Relaxed structures from a DFT study of S on O's site next to interstitial H in HfO2 (P21/c); on the O site with 3 Hf at 2.04 to 2.14 Å

They can include metastable forms, forms that only their symmetry keeps from distorting, and reference structures, such as a clean host or a free molecule. Many lattices were held, and may come from another functional. Learned potentials proposed many of the starting structures, and made any amorphous part.

A supercell with the defect (1 H, 48 Hf, 95 O and 1 S atoms, charge +1), relaxed in r2SCAN:
145
Lattice="-4.2489 10.3633 -5.2169 4.2489 10.3633 5.2169 11.0918 -5.1816 -5.2374" pbc="T T T"
Hf 7.72 5.4 -8.945
O 6.151 6.527 -7.963
O 6.659 9.042 -7.753
O 6.664 3.854 -7.748
O 8.482 0.871 -7.031
O 3.359 6.034 -7.007
O 8.447 6.063 -7.05
O 8.448 11.168 -7.027
Hf 5.094 4.973 -6.762
Hf 5.104 10.141 -6.753
Hf 7.307 2.383 -6.33
Hf 2.189 7.541 -6.291
Hf 7.29 7.586 -6.336
O 9.024 -1.712 -6.059
O 3.92 3.446 -6.053
O 9.04 8.626 -6.078
O 9.021 3.463 -6.045
O -1.202 8.612 -6.037
O 3.912 8.623 -6.022
O 10.821 -3.941 -5.356
O 10.838 11.616 -5.359
O 5.73 1.262 -5.345
O 10.762 1.296 -5.321
O 0.617 6.421 -5.33
O 5.735 6.45 -5.347
O 10.835 6.46 -5.35
O 0.632 11.586 -5.318
O 5.728 11.615 -5.334
O 6.235 3.943 -5.148
O 1.11 9.085 -5.096
O 6.228 9.109 -5.126
O 8.006 1.752 -4.397
O 8.054 6.926 -4.438
O -2.202 12.131 -4.425
O 2.939 12.083 -4.398
O 8.039 12.091 -4.424
O 2.917 6.899 -4.342
Hf 4.673 2.805 -4.175
Hf 9.776 8.004 -4.158
Hf 9.765 13.166 -4.156
Hf 9.745 -2.358 -4.144
Hf 9.739 2.794 -4.111
Hf -0.473 7.986 -4.127
Hf 4.652 7.986 -4.143
Hf -0.439 13.132 -4.096
Hf 4.672 13.168 -4.132
Hf 12.007 0.245 -3.764
Hf 6.859 0.215 -3.706
Hf 1.758 5.337 -3.726
Hf 6.917 5.408 -3.749
Hf 11.969 5.426 -3.687
Hf 1.762 10.568 -3.689
Hf 6.872 10.58 -3.709
Hf 11.986 10.582 -3.718
Hf 6.874 15.758 -3.706
O 8.58 -0.861 -3.428
O 3.563 4.367 -3.436
O 8.616 4.351 -3.44
O -1.644 9.523 -3.434
O 3.478 9.497 -3.421
O 8.594 9.502 -3.44
O 3.487 14.682 -3.433
O 8.602 14.689 -3.448
O 5.271 1.325 -2.711
O 10.396 1.326 -2.722
O 5.324 6.497 -2.73
O 10.403 6.537 -2.726
O 0.212 6.556 -2.727
O 0.176 11.714 -2.717
O 5.296 11.687 -2.718
O 10.414 11.707 -2.739
O 5.305 16.873 -2.719
O 0.619 3.758 -2.557
O 5.906 3.778 -2.552
O 5.798 -1.352 -2.494
O 10.9 3.85 -2.5
O 5.787 9.015 -2.514
O 10.91 9.041 -2.521
O 0.638 9.088 -2.486
O 0.681 14.207 -2.511
O 5.794 14.201 -2.506
O 2.487 0.841 -1.786
O 7.612 0.832 -1.803
O 7.594 6.032 -1.802
O 12.708 6.04 -1.794
O 2.483 11.213 -1.782
O 7.611 11.22 -1.808
O 2.491 16.403 -1.801
Hf 4.515 4.959 -1.556
Hf 4.227 -0.268 -1.523
H 3.605 2.312 -1.455
Hf -0.878 4.989 -1.536
Hf 9.34 4.972 -1.522
Hf 4.221 10.144 -1.526
Hf -0.949 10.191 -1.518
Hf 9.345 10.158 -1.545
Hf -0.896 15.336 -1.539
Hf 4.224 15.329 -1.534
S 2.251 5.592 -1.219
Hf 1.206 2.333 -1.107
Hf 6.491 2.325 -1.083
Hf 11.55 2.356 -1.118
Hf 6.474 7.589 -1.08
Hf 11.55 7.573 -1.098
Hf 1.32 12.75 -1.084
Hf 6.441 12.73 -1.096
Hf 1.311 17.916 -1.092
O 3.274 3.13 -1.036
Hf 1.193 7.745 -1
O 13.28 3.42 -0.86
O 8.18 3.439 -0.823
O 3.031 8.602 -0.83
O 8.182 8.646 -0.816
O 3.053 13.812 -0.823
O 4.929 6.445 -0.112
O 9.979 6.441 -0.118
O 4.864 11.618 -0.109
O 0.219 3.896 0.096
O 5.376 3.912 0.097
O 10.479 3.926 0.103
O 5.349 9.115 0.094
O 10.48 9.117 0.1
O 0.184 9.168 0.141
O 0.246 14.302 0.099
O 5.37 14.28 0.097
O 0.24 19.471 0.098
O 7.204 6.918 0.816
O 12.279 6.92 0.802
O 2.029 12.126 0.829
O 7.179 12.1 0.818
O 2.051 17.288 0.812
O 1.911 7.153 1.025
Hf 3.759 7.995 1.097
Hf 8.924 7.981 1.085
Hf 3.77 13.154 1.069
Hf 6.022 5.41 1.526
Hf 6.01 10.567 1.514
O 2.648 4.339 1.707
O 7.733 9.49 1.794
O 2.648 9.589 1.762
O 2.625 14.713 1.777
O 4.424 6.511 2.481
O 4.429 11.663 2.506
O 4.918 9.011 2.704
Hf 3.335 10.127 3.683

A supercell with the defect (1 H, 96 Hf, 191 O and 1 S atoms, charge +1), relaxed in r2SCAN:
289
Lattice="11.9564 0 -10.4611 -14.476 -5.1816 -5.2033 -8.4978 10.3633 -10.4339" pbc="T T T"
Hf -10.124 5.397 -24.572
O -6.585 6.515 -23.597
O -11.198 3.846 -23.381
O -9.387 6.043 -22.682
O -4.276 6.036 -22.678
Hf -12.77 4.967 -22.401
Hf -7.669 4.958 -22.398
Hf -5.437 7.558 -21.957
O -8.836 3.449 -21.696
O -7.015 1.26 -20.991
O -7.016 6.434 -20.993
O -1.905 6.434 -20.994
O -11.633 3.928 -20.768
O -6.529 3.924 -20.775
O -1.407 9.107 -20.779
O -9.823 1.73 -20.063
O -4.709 1.742 -20.071
O -9.822 6.916 -20.073
O -4.708 6.916 -20.067
O 0.404 6.913 -20.07
Hf -13.201 2.809 -19.788
Hf -8.095 2.803 -19.791
Hf -2.986 2.815 -19.797
Hf -2.979 7.995 -19.798
Hf 2.135 7.984 -19.801
Hf -5.874 0.222 -19.358
Hf -10.987 5.4 -19.356
Hf -5.896 5.401 -19.369
Hf -0.767 5.407 -19.361
Hf -16.102 5.392 -19.349
O -14.374 4.324 -19.079
O -9.263 4.323 -19.085
O -4.166 4.332 -19.092
O 0.966 9.504 -19.099
O -7.448 1.339 -18.377
O -2.311 1.371 -18.396
O -12.562 6.514 -18.373
O -7.463 6.524 -18.384
O -2.34 6.535 -18.384
O 2.773 6.509 -18.387
O -6.949 -1.332 -18.162
O -12.062 3.847 -18.155
O -6.955 3.85 -18.161
O -1.875 3.901 -18.157
O -1.838 9.035 -18.167
O -17.176 3.842 -18.147
O -10.252 0.857 -17.45
O -5.131 0.866 -17.457
O -10.252 6.043 -17.454
O -0.032 6.034 -17.453
O 5.087 6.039 -17.469
O -5.165 6.061 -17.468
O -15.358 6.013 -17.446
Hf -8.526 -0.215 -17.182
Hf -3.397 -0.195 -17.201
Hf -18.744 4.914 -17.165
Hf -13.618 4.952 -17.174
Hf -8.525 4.968 -17.183
Hf -3.462 5.015 -17.191
Hf 1.698 4.963 -17.193
S -0.267 0.411 -16.891
Hf -1.195 7.567 -16.753
Hf 3.913 7.553 -16.758
Hf -11.417 2.373 -16.737
Hf -6.31 2.38 -16.746
Hf -1.329 2.562 -16.665
Hf -11.422 7.554 -16.741
Hf -6.326 7.573 -16.746
O -4.582 -1.718 -16.486
O -14.804 3.449 -16.46
O 0.509 3.42 -16.492
O -9.696 3.453 -16.47
O -4.586 3.461 -16.473
O -4.588 8.637 -16.477
O 0.536 8.633 -16.489
O -2.787 -3.947 -15.779
O -12.991 1.257 -15.755
O -7.886 1.256 -15.769
O 2.409 1.26 -15.772
O -12.994 6.433 -15.76
O -7.885 6.443 -15.768
O 2.341 6.439 -15.78
O -2.773 6.463 -15.774
O -2.846 1.292 -15.747
O -7.389 -1.256 -15.552
O -2.297 -1.289 -15.568
O -7.39 3.931 -15.55
O 2.827 3.932 -15.57
O -2.275 9.118 -15.558
O -17.611 3.907 -15.531
O -12.495 3.923 -15.538
O -2.331 3.991 -15.527
O -7.387 9.11 -15.549
O -0.471 -3.416 -14.868
O -5.572 6.91 -14.852
O -5.576 -3.446 -14.847
O -15.794 1.732 -14.825
O -10.684 1.729 -14.836
O -5.599 1.747 -14.831
O 4.681 1.74 -14.844
O -15.785 6.899 -14.822
O -10.686 6.908 -14.838
O -0.469 6.94 -14.846
Hf -8.958 -2.376 -14.571
Hf -3.862 -2.358 -14.566
O -0.604 1.968 -14.638
Hf -19.191 2.797 -14.55
Hf -14.063 2.801 -14.56
Hf -8.957 2.806 -14.572
Hf 1.239 2.819 -14.561
Hf 6.402 2.816 -14.577
Hf -8.96 7.981 -14.572
Hf -3.846 7.983 -14.585
Hf 1.296 -2.421 -14.538
Hf -3.877 2.803 -14.542
Hf -1.605 0.242 -14.185
Hf -11.854 0.214 -14.123
Hf -6.754 0.214 -14.133
Hf 3.503 0.23 -14.132
Hf -16.959 5.374 -14.109
Hf -11.853 5.394 -14.125
Hf -6.75 5.402 -14.132
Hf -1.624 5.429 -14.116
Hf 3.482 5.398 -14.148
O 0.134 -0.845 -13.955
O -10.128 -0.857 -13.856
O -5.025 -0.855 -13.863
O -20.351 4.332 -13.852
O -10.133 4.315 -13.85
O -5.031 4.33 -13.852
O 5.212 4.324 -13.88
O 0.143 4.413 -13.894
O -5.018 9.493 -13.858
O -15.236 4.317 -13.849
O -3.198 -3.841 -13.168
O -8.319 1.335 -13.154
O -3.207 1.331 -13.152
O 1.907 1.334 -13.177
O 7.03 1.336 -13.17
O -8.325 6.509 -13.153
O -3.202 6.525 -13.152
O 1.922 6.526 -13.163
O -13.425 1.333 -13.145
O -13.426 6.512 -13.145
O -2.699 -1.324 -12.961
O 2.413 -1.346 -12.954
O 2.405 3.84 -12.951
O -12.933 -1.339 -12.931
O -7.819 -1.337 -12.945
O -18.048 3.848 -12.921
O -12.931 3.837 -12.919
O -7.822 3.845 -12.937
O -2.71 3.851 -12.936
O -7.82 9.012 -12.941
O 9.337 0.854 -12.252
O -6 -4.323 -12.235
O -0.906 0.804 -12.233
O -16.231 0.858 -12.221
O -11.123 0.858 -12.207
O -6.007 0.86 -12.229
O 4.221 0.859 -12.244
O -11.12 6.034 -12.221
O -6.009 6.045 -12.23
O -0.892 6.04 -12.221
Hf -14.506 -0.216 -11.96
Hf -9.386 -0.211 -11.962
Hf -4.267 -0.208 -11.968
Hf 0.838 -0.215 -11.981
Hf 5.957 -0.214 -11.973
Hf -9.394 4.96 -11.954
Hf -4.276 4.969 -11.959
Hf 0.845 4.976 -11.968
Hf -14.5 4.963 -11.946
Hf -7.164 -2.804 -11.53
Hf -2.063 -2.798 -11.542
Hf -17.399 2.376 -11.507
Hf -12.299 2.371 -11.501
Hf -7.171 2.382 -11.529
Hf -2.05 2.363 -11.547
Hf 3.05 2.379 -11.532
Hf 8.173 2.379 -11.542
Hf -12.294 7.548 -11.512
Hf -7.185 7.547 -11.521
Hf -2.056 7.556 -11.516
O -10.557 -1.737 -11.255
O -5.44 -1.733 -11.257
O -0.318 -1.748 -11.287
O 4.782 -1.728 -11.267
O -0.32 3.437 -11.285
O -5.445 3.455 -11.252
O 4.777 3.45 -11.267
O -15.671 3.449 -11.243
O -10.57 3.44 -11.226
O -10.566 8.613 -11.244
O -5.45 8.615 -11.249
O -3.631 -3.924 -10.555
O 1.48 1.249 -10.565
O 6.594 1.255 -10.562
O -8.742 -3.921 -10.542
O -13.859 1.246 -10.539
O -8.739 1.263 -10.542
O -3.629 1.257 -10.547
O -8.749 6.433 -10.54
O -3.632 6.434 -10.541
O -13.357 -1.263 -10.326
O -3.13 -1.256 -10.338
O 1.976 -1.256 -10.342
O -8.24 -1.245 -10.349
O -13.365 3.923 -10.306
O -8.255 3.926 -10.324
O -3.129 3.924 -10.333
O 1.978 3.927 -10.337
O -8.254 9.104 -10.324
O -11.549 -3.441 -9.602
O -6.44 -3.443 -9.615
O -6.422 1.742 -9.627
O -1.32 1.731 -9.636
O 3.787 1.732 -9.634
O -6.442 6.911 -9.614
O -11.565 1.722 -9.545
Hf -14.958 -2.393 -9.357
Hf -9.803 -2.379 -9.378
Hf -4.698 -2.382 -9.359
Hf 0.4 -2.374 -9.367
Hf -4.692 2.815 -9.356
Hf 0.404 2.804 -9.366
Hf -9.827 2.807 -9.345
Hf -7.554 0.218 -8.951
Hf -12.718 0.158 -8.934
Hf -2.495 0.218 -8.921
Hf 2.618 0.214 -8.927
Hf 7.734 0.216 -8.931
Hf -7.606 5.393 -8.908
Hf -2.491 5.396 -8.92
O -0.768 -0.858 -8.656
O 4.347 -0.858 -8.655
O -5.847 -0.844 -8.656
O -0.763 4.323 -8.658
O -16.101 -0.839 -8.644
O -10.911 -0.813 -8.641
O -10.997 4.324 -8.63
O -5.878 4.321 -8.639
O 6.163 1.336 -7.951
O -9.204 -3.854 -7.914
O -9.151 1.314 -7.929
O -4.066 1.34 -7.935
O 1.049 1.336 -7.948
O -4.064 6.519 -7.935
O -13.857 -1.432 -7.761
O -8.568 -1.403 -7.754
O -3.564 -1.337 -7.719
O 1.54 -1.33 -7.731
O -8.689 3.833 -7.714
O -3.565 3.85 -7.722
O -11.99 -4.34 -6.989
O -6.88 0.842 -7.004
O -1.756 0.862 -7.017
O 3.358 0.858 -7.021
Hf -9.96 -0.225 -6.756
Hf -0.033 -0.215 -6.753
Hf 5.087 -0.214 -6.757
H -10.875 -2.87 -6.658
Hf -5.132 -0.216 -6.738
Hf -5.132 4.977 -6.743
Hf -13.275 -2.856 -6.308
Hf -7.984 -2.86 -6.288
Hf -8.004 2.404 -6.28
Hf -2.934 2.377 -6.311
Hf 2.189 2.369 -6.32
O -11.202 -2.053 -6.234
O -6.296 -1.744 -6.029
O -1.197 -1.732 -6.038
O -1.197 3.445 -6.043
O -6.295 3.46 -6.021
O -9.594 -3.96 -5.303
O -4.5 1.256 -5.327
O 0.619 1.253 -5.331
O -9.098 -1.272 -5.103
O -4 -1.256 -5.106
O -3.992 3.932 -5.111
O -2.203 1.73 -4.402
Hf -5.561 -2.377 -4.12
Hf -3.365 0.212 -3.691
Hf 1.76 0.205 -3.703
O -6.74 -0.862 -3.417
O -1.64 -0.871 -3.426
O 0.169 1.289 -2.716
O -4.434 -1.339 -2.492
Hf -0.912 -0.251 -1.53

A supercell with the defect (96 Hf, 191 O and 1 S atoms), relaxed in r2SCAN:
288
Lattice="11.9564 0 -10.4611 -14.476 -5.1816 -5.2033 -8.4978 10.3633 -10.4339" pbc="T T T"
Hf -10.102 5.434 -24.62
O -6.59 6.523 -23.6
O -11.193 3.854 -23.394
O -9.407 5.995 -22.658
O -4.271 6.045 -22.674
Hf -12.763 4.967 -22.405
Hf -7.663 4.966 -22.418
Hf -5.449 7.561 -21.967
O -8.82 3.436 -21.716
O -7.019 1.256 -20.996
O -7.017 6.433 -20.995
O -1.9 6.44 -20.996
O -11.63 3.925 -20.771
O -6.522 3.926 -20.776
O -1.412 9.107 -20.78
O -9.821 1.735 -20.069
O -4.711 1.734 -20.072
O -9.819 6.915 -20.065
O -4.709 6.914 -20.068
O 0.414 6.915 -20.083
Hf -13.201 2.803 -19.791
Hf -8.097 2.809 -19.801
Hf -2.983 2.814 -19.804
Hf -2.979 7.988 -19.802
Hf 2.143 8.002 -19.817
Hf -5.899 0.222 -19.373
Hf -16.078 5.396 -19.366
Hf -10.994 5.4 -19.355
Hf -5.88 5.396 -19.363
Hf -0.76 5.403 -19.367
O -14.357 4.331 -19.085
O -9.266 4.324 -19.088
O -4.152 4.323 -19.09
O 0.958 9.504 -19.095
O -7.464 1.343 -18.385
O -2.343 1.357 -18.386
O -12.562 6.519 -18.37
O -7.449 6.516 -18.384
O -2.335 6.519 -18.387
O 2.776 6.52 -18.397
O -6.955 -1.332 -18.162
O -17.075 3.773 -18.184
O -12.062 3.845 -18.154
O -6.957 3.852 -18.163
O -1.839 3.856 -18.169
O -1.841 9.027 -18.171
O -10.252 0.86 -17.452
O -5.171 0.883 -17.469
O -0.028 0.862 -17.462
O -10.254 6.043 -17.451
O -5.139 6.04 -17.459
O -0.024 6.042 -17.466
O 5.083 6.038 -17.471
O -15.372 6.026 -17.438
Hf -8.525 -0.215 -17.182
Hf -3.47 -0.156 -17.19
Hf -13.635 4.961 -17.172
Hf -8.532 4.967 -17.186
Hf -3.41 4.968 -17.191
Hf 1.705 4.968 -17.198
Hf -18.521 4.859 -17.138
Hf -1.195 2.387 -16.756
Hf -6.31 7.55 -16.752
Hf -1.192 7.559 -16.755
Hf 3.916 7.564 -16.772
Hf -11.423 2.374 -16.741
Hf -6.329 2.394 -16.742
Hf -11.429 7.557 -16.741
O -4.589 -1.716 -16.474
O -14.791 3.433 -16.464
O -9.696 3.45 -16.47
O -4.588 3.456 -16.479
O 0.535 3.454 -16.486
O -4.583 8.626 -16.477
O 0.534 8.632 -16.485
O -12.987 1.25 -15.761
O -7.886 1.26 -15.767
O -2.773 1.292 -15.776
O 2.344 1.254 -15.782
O -12.998 6.436 -15.761
O -7.881 6.434 -15.773
O -2.766 6.441 -15.776
O 2.348 6.438 -15.784
O -2.856 -3.87 -15.747
O -2.274 3.936 -15.56
O 2.843 3.927 -15.564
O -7.383 9.097 -15.56
O -2.271 9.112 -15.57
O -7.391 -1.25 -15.549
O -2.348 -1.171 -15.516
O -17.532 3.897 -15.523
O -12.494 3.925 -15.539
O -7.392 3.925 -15.549
O 4.653 1.728 -14.86
O -0.465 1.754 -14.851
O -0.457 6.914 -14.85
O -5.602 -3.431 -14.829
O -15.77 1.707 -14.825
O -10.686 1.727 -14.836
O -5.573 1.732 -14.849
O -15.78 6.917 -14.82
O -10.7 6.915 -14.834
O -5.576 6.914 -14.838
O -0.614 -3.201 -14.634
Hf -8.954 -2.377 -14.57
Hf 1.233 -2.365 -14.559
Hf -19.174 2.782 -14.566
Hf -14.061 2.805 -14.558
Hf -8.964 2.804 -14.565
Hf -3.847 2.81 -14.579
Hf 1.276 2.809 -14.585
Hf 6.381 2.803 -14.591
Hf -8.97 7.968 -14.573
Hf -3.84 7.976 -14.583
Hf -3.88 -2.376 -14.537
Hf 3.489 5.401 -14.152
Hf -11.853 0.212 -14.124
Hf -6.751 0.223 -14.131
Hf 3.479 0.212 -14.149
Hf -1.625 0.255 -14.111
Hf -16.955 5.406 -14.1
Hf -11.858 5.395 -14.123
Hf -6.745 5.386 -14.136
Hf -1.625 5.391 -14.147
O -5.032 -0.846 -13.852
O 0.137 -0.769 -13.882
O -10.131 4.321 -13.859
O -5.014 4.319 -13.867
O 0.106 4.318 -13.874
O 5.212 4.321 -13.88
O -20.321 4.362 -13.91
O -4.961 9.526 -13.859
O -10.131 -0.868 -13.85
O -15.229 4.323 -13.847
O -8.323 1.328 -13.152
O -3.205 1.346 -13.151
O 1.921 1.345 -13.165
O 7.028 1.338 -13.175
O -8.314 6.483 -13.163
O -3.202 6.492 -13.157
O 1.916 6.516 -13.17
O -3.212 -3.848 -13.149
O -13.42 1.333 -13.146
O -13.422 6.519 -13.144
O 2.402 -1.337 -12.95
O -7.861 8.947 -12.988
O -12.928 -1.343 -12.92
O -7.821 -1.337 -12.934
O -2.713 -1.328 -12.928
O -18.041 3.845 -12.929
O -12.926 3.845 -12.925
O -7.822 3.829 -12.94
O -2.699 3.844 -12.944
O 2.417 3.847 -12.95
O 9.345 0.864 -12.253
O -6.004 -4.324 -12.229
O -16.227 0.86 -12.217
O -11.116 0.854 -12.221
O -6.008 0.864 -12.23
O -0.893 0.867 -12.218
O 4.222 0.857 -12.248
O -11.111 6.042 -12.225
O -6.03 5.981 -12.22
O -0.871 6.016 -12.247
Hf -9.392 -0.224 -11.95
Hf -4.278 -0.213 -11.956
Hf 0.841 -0.205 -11.966
Hf 5.951 -0.215 -11.979
Hf -9.382 4.968 -11.958
Hf -4.274 4.955 -11.963
Hf 0.857 4.954 -11.97
Hf -14.5 -0.217 -11.949
Hf -14.494 4.968 -11.946
Hf -7.173 -2.806 -11.524
Hf -2.054 -2.817 -11.542
Hf -17.401 2.378 -11.512
Hf -12.284 2.374 -11.514
Hf -7.178 2.372 -11.521
Hf -2.066 2.386 -11.516
Hf 3.058 2.372 -11.534
Hf 8.17 2.376 -11.545
Hf -7.138 7.546 -11.535
Hf -2.02 7.497 -11.52
Hf -12.275 7.564 -11.514
O -5.447 -1.73 -11.252
O -0.324 -1.739 -11.277
O 4.776 -1.729 -11.266
O -5.443 3.437 -11.251
O -0.329 3.45 -11.255
O 4.779 3.452 -11.265
O -5.259 8.406 -11.331
O -10.561 8.656 -11.254
O -10.568 -1.74 -11.223
O -10.559 3.449 -11.246
O -15.674 3.455 -11.242
O 1.486 1.258 -10.553
O 6.591 1.254 -10.565
O -8.728 6.438 -10.55
O -8.744 -3.923 -10.538
O -3.63 -3.926 -10.546
O -13.857 1.255 -10.535
O -8.746 1.252 -10.541
O -3.632 1.252 -10.542
O -3.59 6.391 -10.528
O -13.367 -1.258 -10.308
O -8.256 -1.26 -10.319
O -3.136 -1.258 -10.328
O 1.979 -1.254 -10.337
O -13.363 3.927 -10.318
O -8.251 3.925 -10.324
O -3.134 3.905 -10.326
O 1.981 3.922 -10.334
O -8.264 9.101 -10.336
O -11.563 -3.465 -9.561
O -6.429 -3.447 -9.623
O -11.546 1.731 -9.614
O -6.44 1.728 -9.616
O -1.32 1.731 -9.621
O 3.794 1.728 -9.633
O -6.446 6.937 -9.602
Hf -4.699 -2.373 -9.354
Hf 0.405 -2.377 -9.365
Hf -4.714 2.804 -9.351
Hf 0.409 2.803 -9.356
Hf -14.951 -2.363 -9.342
Hf -9.826 -2.389 -9.333
Hf -9.82 2.807 -9.346
Hf -12.722 0.228 -8.903
Hf -7.608 0.212 -8.91
Hf -2.494 0.215 -8.92
Hf 2.622 0.215 -8.919
Hf 7.728 0.211 -8.927
Hf -7.613 5.401 -8.913
Hf -2.489 5.382 -8.907
O -0.765 -0.86 -8.656
O 4.347 -0.86 -8.651
O -11.003 -0.868 -8.625
O -5.88 -0.862 -8.641
O -16.129 -0.847 -8.631
O -10.993 4.321 -8.636
O -5.88 4.329 -8.649
O -0.758 4.316 -8.643
O -9.171 -3.884 -7.915
O -9.183 1.327 -7.93
O -4.066 1.334 -7.938
O 1.052 1.333 -7.944
O 6.159 1.334 -7.948
O -4.062 6.511 -7.936
O -8.692 -1.354 -7.71
O -13.838 -1.264 -7.7
O -3.569 -1.334 -7.72
O 1.544 -1.339 -7.729
O -8.683 3.845 -7.715
O -3.574 3.844 -7.72
O -6.871 0.856 -7.01
O -1.757 0.858 -7.018
O 3.356 0.859 -7.008
Hf -0.032 -0.219 -6.755
Hf 5.087 -0.217 -6.752
Hf -10.259 -0.22 -6.732
Hf -5.14 -0.214 -6.741
Hf -5.148 4.966 -6.744
S -12.236 -4.683 -6.473
Hf -8.03 -2.805 -6.281
Hf -8.041 2.373 -6.299
Hf -2.93 2.373 -6.309
Hf 2.18 2.371 -6.299
Hf -13.306 -2.589 -6.206
O -11.465 -1.729 -6.013
O -6.309 -1.73 -6.027
O -1.199 -1.735 -6.041
O -6.315 3.448 -6.032
O -1.2 3.449 -6.046
O -9.568 -3.949 -5.298
O 0.614 1.247 -5.341
O -4.5 1.256 -5.328
O -9.134 -1.259 -5.106
O -3.998 -1.253 -5.11
O -4.01 3.927 -5.113
O -2.196 1.742 -4.411
Hf -5.563 -2.37 -4.123
Hf -3.35 0.218 -3.69
Hf 1.749 0.166 -3.732
O -6.748 -0.86 -3.419
O -1.624 -0.844 -3.435
O 0.173 1.382 -2.745
O -4.434 -1.331 -2.497
Hf -0.857 -0.195 -1.532
